Relaxed surfaces of TlCuSe2 (I-42d)

Miller indices refer to the conventional cell with roughly a = 5.8 Å, c = 11.6 Å. A slab's termination, or an adsorbate's site, needn't be the most stable one. Unless it was free, the lattice is the bulk crystal's, which may come from another functional.

A (110) slab (4 Cu, 8 Se and 4 Tl atoms), relaxed in RPBE:
16
Lattice="7.4502 0 0 -2.5379 7.0046 0 0 0 21.2222" pbc="T T F"
Se -1.333 5.866 7.218
Se 3.827 2.846 7.337
Tl 3.548 0.206 7.782
Cu 5.948 3.627 7.987
Cu 2.603 3.455 9.336
Se 0.208 2.72 9.387
Tl 4.931 6.945 9.494
Se 2.379 5.86 9.802
Se 3.647 2.358 11.42
Tl 6.2 3.442 11.729
Se -1.061 6.223 11.835
Cu 1.334 6.957 11.886
Cu 7.217 0.124 13.235
Tl 2.28 3.709 13.44
Se 2.558 6.348 13.885
Se -0.064 2.364 14.004

A (110) slab with O added as an adsorbate (4 Cu, 1 O, 8 Se and 4 Tl atoms), relaxed in RPBE with the first 8 atoms held:
17
Lattice="7.4502 0 0 -2.5379 7.0046 0 0 0 21.2222" pbc="T T F"
Se -1.333 5.866 5.968
Se 3.827 2.846 6.087
Tl 3.548 0.206 6.532
Cu 5.948 3.627 6.737
Se 0.208 2.72 8.137
Cu 2.603 3.455 8.086
Tl 4.931 6.945 8.244
Se 2.379 5.86 8.552
Se 3.545 2.363 10.18
Tl 6.042 3.517 10.376
Se -1.048 6.268 10.583
Cu 1.411 6.986 10.599
Cu 4.717 6.99 12.082
Tl 2.418 3.577 12.535
Se 2.527 6.348 12.63
O -0.999 3.124 12.665
Se 0.148 1.98 13.365

A (110) slab (4 Cu, 8 Se and 4 Tl atoms), relaxed in RPBE with the first 8 atoms held:
16
Lattice="7.4502 0 0 -2.5379 7.0046 0 0 0 21.2222" pbc="T T F"
Se -1.333 5.866 5.968
Se 3.827 2.846 6.087
Tl 3.548 0.206 6.532
Cu 5.948 3.627 6.737
Se 0.208 2.72 8.137
Cu 2.603 3.455 8.086
Tl 4.931 6.945 8.244
Se 2.379 5.86 8.552
Se 3.436 2.506 10.217
Cu 3.938 0.159 10.448
Tl 6.053 3.297 10.532
Se -0.887 6.116 10.53
Cu 0.076 0.059 11.887
Se 2.658 6.724 12.536
Tl 2.746 1.77 13.116
Se 6.465 1.782 13.068
